Relaxed structures from a DFT study of an adlayer of atomic Al on Al-terminated RuAl(100)

They can include metastable forms and reference structures, such as a clean host or a free molecule. Learned potentials proposed many of the starting structures, and made any amorphous part.

A slab (Al49Ru36), relaxed in rev-vdW-DF2 with the first 48 atoms held:
85
Lattice="10.7907 0 0 -4.1503 9.9606 0 0 0 25" pbc="T T F"
Al 0 0 6
Al 4.15 0.83 6
Al 8.3 1.66 6
Al 1.66 2.49 6
Al 5.81 3.32 6
Al -0.83 4.15 6
Al 3.32 4.98 6
Al 7.471 5.81 6
Al 0.83 6.64 6
Al 4.98 7.471 6
Al -1.66 8.3 6
Al 2.49 9.131 6
Ru 2.075 0.415 7.496
Ru 6.225 1.245 7.496
Ru -0.415 2.075 7.496
Ru 3.735 2.905 7.496
Ru 7.886 3.735 7.496
Ru 1.245 4.565 7.496
Ru 5.395 5.395 7.496
Ru -1.245 6.225 7.496
Ru 2.905 7.056 7.496
Ru 7.055 7.886 7.496
Ru 0.415 8.716 7.496
Ru 4.565 9.546 7.496
Al 0 0 8.993
Al 4.15 0.83 8.993
Al 8.3 1.66 8.993
Al 1.66 2.49 8.993
Al 5.81 3.32 8.993
Al -0.83 4.15 8.993
Al 3.32 4.98 8.993
Al 7.471 5.81 8.993
Al 0.83 6.64 8.993
Al 4.98 7.471 8.993
Al -1.66 8.3 8.993
Al 2.49 9.131 8.993
Ru 2.075 0.415 10.489
Ru 6.225 1.245 10.489
Ru -0.415 2.075 10.489
Ru 3.735 2.905 10.489
Ru 7.886 3.735 10.489
Ru 1.245 4.565 10.489
Ru 5.395 5.395 10.489
Ru -1.245 6.225 10.489
Ru 2.905 7.056 10.489
Ru 7.055 7.886 10.489
Ru 0.415 8.716 10.489
Ru 4.565 9.546 10.489
Al -0.006 0.018 11.967
Al 4.151 0.828 11.972
Al 8.3 1.665 11.974
Al 1.658 2.49 11.972
Al 5.812 3.321 11.972
Al -0.83 4.145 11.975
Al 3.32 4.982 11.972
Al 7.477 5.792 11.966
Al 0.834 6.642 11.974
Al 4.961 7.47 11.966
Al -1.641 8.302 11.967
Al 2.486 9.129 11.974
Ru 7.056 7.886 13.393
Ru 2.065 0.4 13.517
Ru 6.226 1.244 13.537
Ru 3.735 2.905 13.543
Ru 1.244 4.566 13.537
Ru 5.406 5.411 13.516
Ru -1.255 6.231 13.526
Ru 4.574 9.539 13.525
Ru -0.414 2.056 13.553
Ru 7.884 3.754 13.553
Ru 2.923 7.061 13.552
Ru 0.397 8.709 13.553
Al 4.141 0.823 14.79
Al 8.301 1.662 14.795
Al 1.658 2.479 14.791
Al 5.812 3.331 14.79
Al -0.831 4.148 14.795
Al 3.33 4.987 14.789
Al 0.832 6.642 14.794
Al 2.488 9.129 14.794
Al 7.46 5.861 14.882
Al 5.031 7.48 14.881
Al -1.71 8.291 14.882
Al 6.65 9.91 14.882
Al 7.056 7.885 16.698

A slab (Al52Ru36), relaxed in rev-vdW-DF2 with the first 48 atoms held:
88
Lattice="10.7907 0 0 -4.1503 9.9606 0 0 0 25" pbc="T T F"
Al 0 0 6
Al 4.15 0.83 6
Al 8.3 1.66 6
Al 1.66 2.49 6
Al 5.81 3.32 6
Al -0.83 4.15 6
Al 3.32 4.98 6
Al 7.471 5.81 6
Al 0.83 6.64 6
Al 4.98 7.471 6
Al -1.66 8.3 6
Al 2.49 9.131 6
Ru 2.075 0.415 7.496
Ru 6.225 1.245 7.496
Ru -0.415 2.075 7.496
Ru 3.735 2.905 7.496
Ru 7.886 3.735 7.496
Ru 1.245 4.565 7.496
Ru 5.395 5.395 7.496
Ru -1.245 6.225 7.496
Ru 2.905 7.056 7.496
Ru 7.055 7.886 7.496
Ru 0.415 8.716 7.496
Ru 4.565 9.546 7.496
Al 0 0 8.993
Al 4.15 0.83 8.993
Al 8.3 1.66 8.993
Al 1.66 2.49 8.993
Al 5.81 3.32 8.993
Al -0.83 4.15 8.993
Al 3.32 4.98 8.993
Al 7.471 5.81 8.993
Al 0.83 6.64 8.993
Al 4.98 7.471 8.993
Al -1.66 8.3 8.993
Al 2.49 9.131 8.993
Ru 2.075 0.415 10.489
Ru 6.225 1.245 10.489
Ru -0.415 2.075 10.489
Ru 3.735 2.905 10.489
Ru 7.886 3.735 10.489
Ru 1.245 4.565 10.489
Ru 5.395 5.395 10.489
Ru -1.245 6.225 10.489
Ru 2.905 7.056 10.489
Ru 7.055 7.886 10.489
Ru 0.415 8.716 10.489
Ru 4.565 9.546 10.489
Al 4.15 0.83 11.95
Al 10.787 0.001 11.982
Al 8.304 1.659 11.981
Al 1.649 2.497 11.98
Al 5.813 3.324 11.976
Al -0.831 4.151 11.973
Al 3.318 4.983 11.981
Al 7.471 5.81 11.97
Al 0.833 6.638 11.981
Al 4.981 7.47 11.973
Al -1.663 8.297 11.976
Al 2.502 9.123 11.98
Ru 2.074 0.42 13.498
Ru 6.227 1.24 13.497
Ru -0.425 2.073 13.539
Ru 3.73 2.904 13.498
Ru 7.882 3.733 13.529
Ru 1.243 4.575 13.539
Ru 5.394 5.391 13.528
Ru -1.244 6.229 13.529
Ru 2.907 7.046 13.54
Ru 7.059 7.888 13.528
Ru 0.42 8.716 13.497
Ru 4.574 9.547 13.54
Al 4.151 0.83 14.747
Al 5.817 3.33 14.849
Al -0.832 4.151 14.8
Al 7.47 5.81 14.797
Al 4.982 7.469 14.8
Al -1.666 8.29 14.849
Al 0.01 0.003 14.887
Al 8.29 1.658 14.887
Al 1.638 2.505 14.852
Al 3.322 4.97 14.886
Al 0.828 6.651 14.886
Al 2.511 9.117 14.852
Al 2.2 0.442 16.635
Al 6.101 1.219 16.637
Al 3.759 2.779 16.635
Al 0.391 8.842 16.637

A slab (Al52Ru36), relaxed in rev-vdW-DF2 with the first 48 atoms held:
88
Lattice="10.7907 0 0 -4.1503 9.9606 0 0 0 25" pbc="T T F"
Al 0 0 6
Al 4.15 0.83 6
Al 8.3 1.66 6
Al 1.66 2.49 6
Al 5.81 3.32 6
Al -0.83 4.15 6
Al 3.32 4.98 6
Al 7.471 5.81 6
Al 0.83 6.64 6
Al 4.98 7.471 6
Al -1.66 8.3 6
Al 2.49 9.131 6
Ru 2.075 0.415 7.496
Ru 6.225 1.245 7.496
Ru -0.415 2.075 7.496
Ru 3.735 2.905 7.496
Ru 7.886 3.735 7.496
Ru 1.245 4.565 7.496
Ru 5.395 5.395 7.496
Ru -1.245 6.225 7.496
Ru 2.905 7.056 7.496
Ru 7.055 7.886 7.496
Ru 0.415 8.716 7.496
Ru 4.565 9.546 7.496
Al 0 0 8.993
Al 4.15 0.83 8.993
Al 8.3 1.66 8.993
Al 1.66 2.49 8.993
Al 5.81 3.32 8.993
Al -0.83 4.15 8.993
Al 3.32 4.98 8.993
Al 7.471 5.81 8.993
Al 0.83 6.64 8.993
Al 4.98 7.471 8.993
Al -1.66 8.3 8.993
Al 2.49 9.131 8.993
Ru 2.075 0.415 10.489
Ru 6.225 1.245 10.489
Ru -0.415 2.075 10.489
Ru 3.735 2.905 10.489
Ru 7.886 3.735 10.489
Ru 1.245 4.565 10.489
Ru 5.395 5.395 10.489
Ru -1.245 6.225 10.489
Ru 2.905 7.056 10.489
Ru 7.055 7.886 10.489
Ru 0.415 8.716 10.489
Ru 4.565 9.546 10.489
Al 8.301 1.66 11.946
Al -0.83 4.151 11.946
Al 0.83 6.64 11.947
Al 2.49 9.13 11.946
Al 4.13 0.843 11.99
Al 1.68 2.477 11.99
Al 5.79 3.334 11.99
Al 3.34 4.967 11.99
Al 7.45 5.824 11.99
Al 5.001 7.457 11.99
Al -1.68 8.314 11.99
Al -4.13 9.947 11.99
Ru 6.231 1.241 13.484
Ru -0.421 2.079 13.484
Ru 7.891 3.731 13.484
Ru 1.239 4.569 13.484
Ru -1.239 6.221 13.484
Ru 2.899 7.059 13.484
Ru 0.421 8.711 13.484
Ru 4.56 9.549 13.484
Ru 2.075 0.415 13.577
Ru 3.735 2.905 13.577
Ru 5.396 5.395 13.578
Ru 7.055 7.886 13.578
Al 8.301 1.66 14.761
Al -0.83 4.15 14.761
Al 0.83 6.64 14.762
Al 2.49 9.131 14.761
Al 10.726 0.043 14.882
Al 4.215 0.786 14.883
Al 1.595 2.534 14.882
Al 5.876 3.277 14.882
Al 3.255 5.023 14.883
Al 7.536 5.766 14.882
Al 4.915 7.514 14.883
Al -1.595 8.257 14.882
Al 2.074 0.416 16.559
Al 3.736 2.905 16.559
Al 5.396 5.396 16.558
Al 7.055 7.885 16.558

A slab (Al54Ru36), relaxed in rev-vdW-DF2 with the first 48 atoms held:
90
Lattice="10.7907 0 0 -4.1503 9.9606 0 0 0 25" pbc="T T F"
Al 0 0 6
Al 4.15 0.83 6
Al 8.3 1.66 6
Al 1.66 2.49 6
Al 5.81 3.32 6
Al -0.83 4.15 6
Al 3.32 4.98 6
Al 7.471 5.81 6
Al 0.83 6.64 6
Al 4.98 7.471 6
Al -1.66 8.3 6
Al 2.49 9.131 6
Ru 2.075 0.415 7.496
Ru 6.225 1.245 7.496
Ru -0.415 2.075 7.496
Ru 3.735 2.905 7.496
Ru 7.886 3.735 7.496
Ru 1.245 4.565 7.496
Ru 5.395 5.395 7.496
Ru -1.245 6.225 7.496
Ru 2.905 7.056 7.496
Ru 7.055 7.886 7.496
Ru 0.415 8.716 7.496
Ru 4.565 9.546 7.496
Al 0 0 8.993
Al 4.15 0.83 8.993
Al 8.3 1.66 8.993
Al 1.66 2.49 8.993
Al 5.81 3.32 8.993
Al -0.83 4.15 8.993
Al 3.32 4.98 8.993
Al 7.471 5.81 8.993
Al 0.83 6.64 8.993
Al 4.98 7.471 8.993
Al -1.66 8.3 8.993
Al 2.49 9.131 8.993
Ru 2.075 0.415 10.489
Ru 6.225 1.245 10.489
Ru -0.415 2.075 10.489
Ru 3.735 2.905 10.489
Ru 7.886 3.735 10.489
Ru 1.245 4.565 10.489
Ru 5.395 5.395 10.489
Ru -1.245 6.225 10.489
Ru 2.905 7.056 10.489
Ru 7.055 7.886 10.489
Ru 0.415 8.716 10.489
Ru 4.565 9.546 10.489
Al 0 0 11.982
Al 4.149 0.831 11.97
Al 8.305 1.663 11.978
Al 1.662 2.489 11.977
Al 5.811 3.326 11.978
Al -0.834 4.153 11.973
Al 3.32 4.98 11.982
Al 7.474 5.808 11.973
Al 0.829 6.635 11.978
Al 4.978 7.472 11.977
Al -1.665 8.298 11.978
Al 2.491 9.13 11.97
Ru 2.058 0.413 13.524
Ru 6.24 1.267 13.51
Ru -0.411 2.067 13.515
Ru 3.73 2.922 13.524
Ru 7.886 3.736 13.54
Ru 1.254 4.565 13.515
Ru 5.386 5.396 13.515
Ru -1.245 6.225 13.54
Ru 2.91 7.039 13.523
Ru 7.052 7.894 13.515
Ru 0.4 8.694 13.51
Ru 4.583 9.547 13.523
Al 4.152 0.829 14.737
Al 2.489 9.132 14.737
Al -0.815 4.14 14.788
Al 7.455 5.821 14.788
Al 8.332 1.683 14.875
Al 1.628 2.512 14.856
Al 5.82 3.359 14.876
Al 0.821 6.602 14.876
Al 5.012 7.449 14.855
Al -1.692 8.277 14.876
Al 0 0 14.962
Al 3.32 4.981 14.962
Al 6.177 1.173 16.578
Al 0.464 8.789 16.578
Al 2.236 0.414 16.653
Al 3.799 2.757 16.654
Al 2.843 7.202 16.654
Al 4.405 9.547 16.654

A slab (Al54Ru36), relaxed in rev-vdW-DF2 with the first 48 atoms held:
90
Lattice="10.7907 0 0 -4.1503 9.9606 0 0 0 25" pbc="T T F"
Al 0 0 6
Al 4.15 0.83 6
Al 8.3 1.66 6
Al 1.66 2.49 6
Al 5.81 3.32 6
Al -0.83 4.15 6
Al 3.32 4.98 6
Al 7.471 5.81 6
Al 0.83 6.64 6
Al 4.98 7.471 6
Al -1.66 8.3 6
Al 2.49 9.131 6
Ru 2.075 0.415 7.496
Ru 6.225 1.245 7.496
Ru -0.415 2.075 7.496
Ru 3.735 2.905 7.496
Ru 7.886 3.735 7.496
Ru 1.245 4.565 7.496
Ru 5.395 5.395 7.496
Ru -1.245 6.225 7.496
Ru 2.905 7.056 7.496
Ru 7.055 7.886 7.496
Ru 0.415 8.716 7.496
Ru 4.565 9.546 7.496
Al 0 0 8.993
Al 4.15 0.83 8.993
Al 8.3 1.66 8.993
Al 1.66 2.49 8.993
Al 5.81 3.32 8.993
Al -0.83 4.15 8.993
Al 3.32 4.98 8.993
Al 7.471 5.81 8.993
Al 0.83 6.64 8.993
Al 4.98 7.471 8.993
Al -1.66 8.3 8.993
Al 2.49 9.131 8.993
Ru 2.075 0.415 10.489
Ru 6.225 1.245 10.489
Ru -0.415 2.075 10.489
Ru 3.735 2.905 10.489
Ru 7.886 3.735 10.489
Ru 1.245 4.565 10.489
Ru 5.395 5.395 10.489
Ru -1.245 6.225 10.489
Ru 2.905 7.056 10.489
Ru 7.055 7.886 10.489
Ru 0.415 8.716 10.489
Ru 4.565 9.546 10.489
Al 4.15 0.83 11.961
Al 8.299 1.675 11.969
Al 1.663 2.502 11.976
Al 5.817 3.328 11.985
Al -0.824 4.148 11.983
Al 3.329 4.973 11.976
Al 7.471 5.81 11.971
Al 0.821 6.648 11.976
Al 4.974 7.473 11.983
Al -1.667 8.293 11.985
Al 2.488 9.118 11.976
Al 6.642 9.946 11.969
Ru 2.055 0.427 13.516
Ru 6.245 1.233 13.516
Ru -0.405 2.05 13.504
Ru 3.753 2.906 13.508
Ru 7.899 3.748 13.517
Ru 1.244 4.593 13.522
Ru 2.906 7.028 13.521
Ru 7.042 7.873 13.517
Ru 0.397 8.715 13.507
Ru 4.555 9.571 13.504
Ru 5.386 5.412 13.554
Ru -1.235 6.209 13.554
Al 4.15 0.83 14.749
Al 1.66 2.557 14.826
Al 7.471 5.81 14.805
Al 2.49 9.064 14.826
Al 8.307 1.714 14.854
Al 5.849 3.342 14.853
Al -0.807 4.114 14.889
Al 3.321 4.96 14.89
Al 0.83 6.661 14.89
Al 4.957 7.507 14.889
Al -1.698 8.279 14.853
Al 6.634 9.907 14.854
Al 2.115 0.512 16.597
Al 6.185 1.147 16.597
Al -0.371 1.915 16.712
Al 3.843 2.73 16.701
Al 0.308 8.89 16.701
Al 4.521 9.705 16.712

A slab (Al54Ru36), relaxed in rev-vdW-DF2 with the first 48 atoms held:
90
Lattice="10.7907 0 0 -4.1503 9.9606 0 0 0 25" pbc="T T F"
Al 0 0 6
Al 4.15 0.83 6
Al 8.3 1.66 6
Al 1.66 2.49 6
Al 5.81 3.32 6
Al -0.83 4.15 6
Al 3.32 4.98 6
Al 7.471 5.81 6
Al 0.83 6.64 6
Al 4.98 7.471 6
Al -1.66 8.3 6
Al 2.49 9.131 6
Ru 2.075 0.415 7.496
Ru 6.225 1.245 7.496
Ru -0.415 2.075 7.496
Ru 3.735 2.905 7.496
Ru 7.886 3.735 7.496
Ru 1.245 4.565 7.496
Ru 5.395 5.395 7.496
Ru -1.245 6.225 7.496
Ru 2.905 7.056 7.496
Ru 7.055 7.886 7.496
Ru 0.415 8.716 7.496
Ru 4.565 9.546 7.496
Al 0 0 8.993
Al 4.15 0.83 8.993
Al 8.3 1.66 8.993
Al 1.66 2.49 8.993
Al 5.81 3.32 8.993
Al -0.83 4.15 8.993
Al 3.32 4.98 8.993
Al 7.471 5.81 8.993
Al 0.83 6.64 8.993
Al 4.98 7.471 8.993
Al -1.66 8.3 8.993
Al 2.49 9.131 8.993
Ru 2.075 0.415 10.489
Ru 6.225 1.245 10.489
Ru -0.415 2.075 10.489
Ru 3.735 2.905 10.489
Ru 7.886 3.735 10.489
Ru 1.245 4.565 10.489
Ru 5.395 5.395 10.489
Ru -1.245 6.225 10.489
Ru 2.905 7.056 10.489
Ru 7.055 7.886 10.489
Ru 0.415 8.716 10.489
Ru 4.565 9.546 10.489
Al 0.008 0.002 11.974
Al 4.136 0.826 11.969
Al 8.329 1.667 11.976
Al 1.651 2.494 11.987
Al 5.813 3.34 11.962
Al -0.819 4.124 11.985
Al 3.312 5.011 11.978
Al 7.473 5.792 11.955
Al 0.834 6.647 11.991
Al 4.96 7.463 11.979
Al -1.651 8.298 11.977
Al 2.483 9.119 11.964
Ru 6.224 1.264 13.446
Ru 2.081 0.42 13.521
Ru 3.744 2.947 13.48
Ru 7.886 3.735 13.515
Ru 1.243 4.57 13.536
Ru -1.241 6.191 13.531
Ru 7.055 7.845 13.456
Ru 0.379 8.716 13.546
Ru 4.58 9.553 13.506
Ru -0.383 2.034 13.595
Ru 5.391 5.388 13.554
Ru 2.897 7.087 13.575
Al 2.471 9.212 14.75
Al 4.158 0.923 14.803
Al 8.265 1.698 14.833
Al 7.472 5.801 14.792
Al 6.67 9.825 14.842
Al 1.741 2.538 14.889
Al 5.816 3.303 14.873
Al -0.827 4.113 14.865
Al 3.308 4.993 14.855
Al 0.797 6.618 14.884
Al 5.022 7.468 14.858
Al -1.722 8.24 14.85
Al 2.094 0.362 16.574
Al 0.363 8.863 16.57
Al 4.512 9.62 16.586
Al 6.212 1.157 16.724
Al -0.275 1.756 16.676
Al 2.817 7.388 16.703

A slab (Al54Ru36), relaxed in rev-vdW-DF2 with the first 48 atoms held:
90
Lattice="10.7907 0 0 -4.1503 9.9606 0 0 0 25" pbc="T T F"
Al 0 0 6
Al 4.15 0.83 6
Al 8.3 1.66 6
Al 1.66 2.49 6
Al 5.81 3.32 6
Al -0.83 4.15 6
Al 3.32 4.98 6
Al 7.471 5.81 6
Al 0.83 6.64 6
Al 4.98 7.471 6
Al -1.66 8.3 6
Al 2.49 9.131 6
Ru 2.075 0.415 7.496
Ru 6.225 1.245 7.496
Ru -0.415 2.075 7.496
Ru 3.735 2.905 7.496
Ru 7.886 3.735 7.496
Ru 1.245 4.565 7.496
Ru 5.395 5.395 7.496
Ru -1.245 6.225 7.496
Ru 2.905 7.056 7.496
Ru 7.055 7.886 7.496
Ru 0.415 8.716 7.496
Ru 4.565 9.546 7.496
Al 0 0 8.993
Al 4.15 0.83 8.993
Al 8.3 1.66 8.993
Al 1.66 2.49 8.993
Al 5.81 3.32 8.993
Al -0.83 4.15 8.993
Al 3.32 4.98 8.993
Al 7.471 5.81 8.993
Al 0.83 6.64 8.993
Al 4.98 7.471 8.993
Al -1.66 8.3 8.993
Al 2.49 9.131 8.993
Ru 2.075 0.415 10.489
Ru 6.225 1.245 10.489
Ru -0.415 2.075 10.489
Ru 3.735 2.905 10.489
Ru 7.886 3.735 10.489
Ru 1.245 4.565 10.489
Ru 5.395 5.395 10.489
Ru -1.245 6.225 10.489
Ru 2.905 7.056 10.489
Ru 7.055 7.886 10.489
Ru 0.415 8.716 10.489
Ru 4.565 9.546 10.489
Al 4.153 0.842 11.979
Al 8.297 1.654 11.973
Al 1.678 2.494 11.981
Al 5.8 3.313 11.979
Al -0.819 4.167 11.961
Al 3.324 4.962 11.981
Al 7.467 5.829 11.981
Al 0.819 6.623 11.961
Al 4.99 7.477 11.979
Al -1.678 8.297 11.981
Al 2.494 9.136 11.973
Al 6.638 9.949 11.979
Ru 2.075 0.415 13.498
Ru 6.228 1.244 13.529
Ru -0.413 2.076 13.482
Ru 7.886 3.737 13.482
Ru 1.271 4.548 13.546
Ru 5.395 5.395 13.498
Ru -1.271 6.243 13.545
Ru 2.905 7.054 13.482
Ru 0.413 8.715 13.482
Ru 4.563 9.547 13.529
Ru 3.755 2.892 13.584
Ru 7.035 7.899 13.584
Al -0.839 4.138 14.74
Al 0.839 6.654 14.74
Al 8.293 1.648 14.845
Al 2.498 9.142 14.845
Al 0.002 0.035 14.876
Al 4.149 0.795 14.877
Al 1.682 2.432 14.873
Al 5.842 3.335 14.877
Al 3.382 4.982 14.873
Al 7.409 5.808 14.873
Al 4.949 7.456 14.876
Al -1.682 8.358 14.872
Al 1.182 4.607 16.552
Al -1.183 6.184 16.552
Al -0.414 2.257 16.669
Al 8.052 3.806 16.669
Al 2.738 6.984 16.669
Al 0.414 8.534 16.669

A slab (Al58Ru36), relaxed in rev-vdW-DF2 with the first 48 atoms held:
94
Lattice="10.7907 0 0 -4.1503 9.9606 0 0 0 25" pbc="T T F"
Al 0 0 6
Al 4.15 0.83 6
Al 8.3 1.66 6
Al 1.66 2.49 6
Al 5.81 3.32 6
Al -0.83 4.15 6
Al 3.32 4.98 6
Al 7.471 5.81 6
Al 0.83 6.64 6
Al 4.98 7.471 6
Al -1.66 8.3 6
Al 2.49 9.131 6
Ru 2.075 0.415 7.496
Ru 6.225 1.245 7.496
Ru -0.415 2.075 7.496
Ru 3.735 2.905 7.496
Ru 7.886 3.735 7.496
Ru 1.245 4.565 7.496
Ru 5.395 5.395 7.496
Ru -1.245 6.225 7.496
Ru 2.905 7.056 7.496
Ru 7.055 7.886 7.496
Ru 0.415 8.716 7.496
Ru 4.565 9.546 7.496
Al 0 0 8.993
Al 4.15 0.83 8.993
Al 8.3 1.66 8.993
Al 1.66 2.49 8.993
Al 5.81 3.32 8.993
Al -0.83 4.15 8.993
Al 3.32 4.98 8.993
Al 7.471 5.81 8.993
Al 0.83 6.64 8.993
Al 4.98 7.471 8.993
Al -1.66 8.3 8.993
Al 2.49 9.131 8.993
Ru 2.075 0.415 10.489
Ru 6.225 1.245 10.489
Ru -0.415 2.075 10.489
Ru 3.735 2.905 10.489
Ru 7.886 3.735 10.489
Ru 1.245 4.565 10.489
Ru 5.395 5.395 10.489
Ru -1.245 6.225 10.489
Ru 2.905 7.056 10.489
Ru 7.055 7.886 10.489
Ru 0.415 8.716 10.489
Ru 4.565 9.546 10.489
Al 0.001 -0.001 11.969
Al 4.15 0.83 11.97
Al 8.3 1.661 11.969
Al 1.65 2.491 11.975
Al 5.802 3.325 11.974
Al -0.826 4.141 11.975
Al 3.313 4.985 11.977
Al 7.471 5.81 11.97
Al 0.837 6.636 11.977
Al 4.976 7.479 11.975
Al -1.652 8.295 11.974
Al 2.5 9.13 11.975
Ru 2.06 0.413 13.516
Ru 6.24 1.247 13.517
Ru -0.424 2.061 13.509
Ru 3.704 2.898 13.52
Ru 7.889 3.72 13.516
Ru 1.236 4.552 13.541
Ru 5.39 5.427 13.52
Ru -1.24 6.194 13.52
Ru 2.914 7.068 13.54
Ru 7.052 7.9 13.516
Ru 0.447 8.723 13.52
Ru 4.574 9.559 13.508
Al 4.15 0.83 14.784
Al 5.782 3.34 14.764
Al 3.326 4.977 14.81
Al 7.47 5.81 14.783
Al 0.825 6.644 14.81
Al -1.631 8.281 14.764
Al 10.767 0.016 14.878
Al 8.324 1.644 14.878
Al 1.604 2.464 14.877
Al -0.833 4.089 14.877
Al 4.983 7.532 14.877
Al 2.546 9.156 14.877
Al 2.165 0.287 16.698
Al 6.135 1.373 16.698
Al 3.691 2.889 16.687
Al 7.734 3.77 16.698
Al 1.292 4.638 16.732
Al 5.395 5.442 16.687
Al -1.244 6.178 16.687
Al 2.857 6.983 16.732
Al 7.208 7.851 16.698
Al 0.459 8.733 16.687

A slab (Al58Ru36), relaxed in rev-vdW-DF2 with the first 48 atoms held:
94
Lattice="10.7907 0 0 -4.1503 9.9606 0 0 0 25" pbc="T T F"
Al 0 0 6
Al 4.15 0.83 6
Al 8.3 1.66 6
Al 1.66 2.49 6
Al 5.81 3.32 6
Al -0.83 4.15 6
Al 3.32 4.98 6
Al 7.471 5.81 6
Al 0.83 6.64 6
Al 4.98 7.471 6
Al -1.66 8.3 6
Al 2.49 9.131 6
Ru 2.075 0.415 7.496
Ru 6.225 1.245 7.496
Ru -0.415 2.075 7.496
Ru 3.735 2.905 7.496
Ru 7.886 3.735 7.496
Ru 1.245 4.565 7.496
Ru 5.395 5.395 7.496
Ru -1.245 6.225 7.496
Ru 2.905 7.056 7.496
Ru 7.055 7.886 7.496
Ru 0.415 8.716 7.496
Ru 4.565 9.546 7.496
Al 0 0 8.993
Al 4.15 0.83 8.993
Al 8.3 1.66 8.993
Al 1.66 2.49 8.993
Al 5.81 3.32 8.993
Al -0.83 4.15 8.993
Al 3.32 4.98 8.993
Al 7.471 5.81 8.993
Al 0.83 6.64 8.993
Al 4.98 7.471 8.993
Al -1.66 8.3 8.993
Al 2.49 9.131 8.993
Ru 2.075 0.415 10.489
Ru 6.225 1.245 10.489
Ru -0.415 2.075 10.489
Ru 3.735 2.905 10.489
Ru 7.886 3.735 10.489
Ru 1.245 4.565 10.489
Ru 5.395 5.395 10.489
Ru -1.245 6.225 10.489
Ru 2.905 7.056 10.489
Ru 7.055 7.886 10.489
Ru 0.415 8.716 10.489
Ru 4.565 9.546 10.489
Al 4.151 0.835 11.975
Al 8.309 1.651 11.969
Al 1.674 2.48 11.976
Al 5.803 3.328 11.984
Al -0.837 4.154 11.951
Al 3.331 4.969 11.979
Al 7.446 5.82 11.991
Al 0.834 6.633 11.956
Al 4.994 7.47 11.991
Al -1.679 8.311 11.968
Al 2.502 9.133 11.962
Al -4.149 9.956 11.992
Ru 2.069 0.428 13.535
Ru 6.249 1.248 13.515
Ru -0.417 2.105 13.514
Ru 7.909 3.73 13.482
Ru 1.224 4.553 13.464
Ru -1.255 6.229 13.483
Ru 2.91 7.043 13.494
Ru 0.428 8.682 13.486
Ru 4.577 9.559 13.525
Ru 3.75 2.907 13.563
Ru 5.369 5.389 13.568
Ru 7.05 7.888 13.581
Al 4.172 0.792 14.767
Al 0.826 6.579 14.827
Al -1.632 8.3 14.786
Al 2.489 9.11 14.775
Al -0.017 0.065 14.887
Al 8.335 1.7 14.879
Al 1.624 2.532 14.866
Al 5.893 3.323 14.857
Al -0.831 4.184 14.867
Al 3.21 4.974 14.87
Al 7.462 5.751 14.872
Al 4.972 7.485 14.895
Al 6.188 1.155 16.641
Al 3.807 2.849 16.608
Al 0.423 8.664 16.631
Al 2.155 0.439 16.66
Al 5.139 5.318 16.711
Al -1.327 6.324 16.704
Al 2.875 7.133 16.721
Al 7.15 7.966 16.695
Al 4.401 9.582 16.735
Al 5.044 7.48 18.289

A slab (Al58Ru36), relaxed in rev-vdW-DF2 with the first 48 atoms held:
94
Lattice="10.7907 0 0 -4.1503 9.9606 0 0 0 25" pbc="T T F"
Al 0 0 6
Al 4.15 0.83 6
Al 8.3 1.66 6
Al 1.66 2.49 6
Al 5.81 3.32 6
Al -0.83 4.15 6
Al 3.32 4.98 6
Al 7.471 5.81 6
Al 0.83 6.64 6
Al 4.98 7.471 6
Al -1.66 8.3 6
Al 2.49 9.131 6
Ru 2.075 0.415 7.496
Ru 6.225 1.245 7.496
Ru -0.415 2.075 7.496
Ru 3.735 2.905 7.496
Ru 7.886 3.735 7.496
Ru 1.245 4.565 7.496
Ru 5.395 5.395 7.496
Ru -1.245 6.225 7.496
Ru 2.905 7.056 7.496
Ru 7.055 7.886 7.496
Ru 0.415 8.716 7.496
Ru 4.565 9.546 7.496
Al 0 0 8.993
Al 4.15 0.83 8.993
Al 8.3 1.66 8.993
Al 1.66 2.49 8.993
Al 5.81 3.32 8.993
Al -0.83 4.15 8.993
Al 3.32 4.98 8.993
Al 7.471 5.81 8.993
Al 0.83 6.64 8.993
Al 4.98 7.471 8.993
Al -1.66 8.3 8.993
Al 2.49 9.131 8.993
Ru 2.075 0.415 10.489
Ru 6.225 1.245 10.489
Ru -0.415 2.075 10.489
Ru 3.735 2.905 10.489
Ru 7.886 3.735 10.489
Ru 1.245 4.565 10.489
Ru 5.395 5.395 10.489
Ru -1.245 6.225 10.489
Ru 2.905 7.056 10.489
Ru 7.055 7.886 10.489
Ru 0.415 8.716 10.489
Ru 4.565 9.546 10.489
Al 0.029 0.011 11.962
Al 4.132 0.818 11.985
Al 8.303 1.686 11.963
Al 1.655 2.468 11.976
Al 5.814 3.344 11.986
Al -0.847 4.134 11.974
Al 3.341 5 11.981
Al 7.463 5.792 11.988
Al 0.843 6.661 11.974
Al 4.978 7.433 11.968
Al -1.65 8.314 11.986
Al 2.461 9.12 11.962
Ru 4.569 9.53 13.399
Ru 6.214 1.252 13.487
Ru -0.4 2.089 13.524
Ru 3.705 2.928 13.48
Ru 1.25 4.563 13.478
Ru -1.214 6.208 13.466
Ru 2.897 7.05 13.525
Ru 7.05 7.876 13.485
Ru 2.07 0.399 13.599
Ru 7.872 3.73 13.595
Ru 5.411 5.409 13.606
Ru 0.416 8.728 13.595
Al 8.314 1.594 14.761
Al 2.562 9.152 14.784
Al 6.57 9.942 14.785
Al 4.147 0.92 14.858
Al 1.682 2.539 14.891
Al 5.724 3.285 14.858
Al -0.792 4.186 14.869
Al 3.29 4.97 14.893
Al 7.572 5.86 14.879
Al 0.809 6.585 14.879
Al 4.954 7.53 14.869
Al -1.664 8.208 14.853
Al 1.98 0.326 16.609
Al -0.426 2.058 16.645
Al 7.844 3.652 16.591
Al 0.495 8.83 16.59
Al 6.309 1.183 16.66
Al 5.584 5.453 16.657
Al 2.79 7.144 16.702
Al 7.01 7.982 16.703
Al 4.584 9.654 16.797
Al 4.905 7.475 18.317
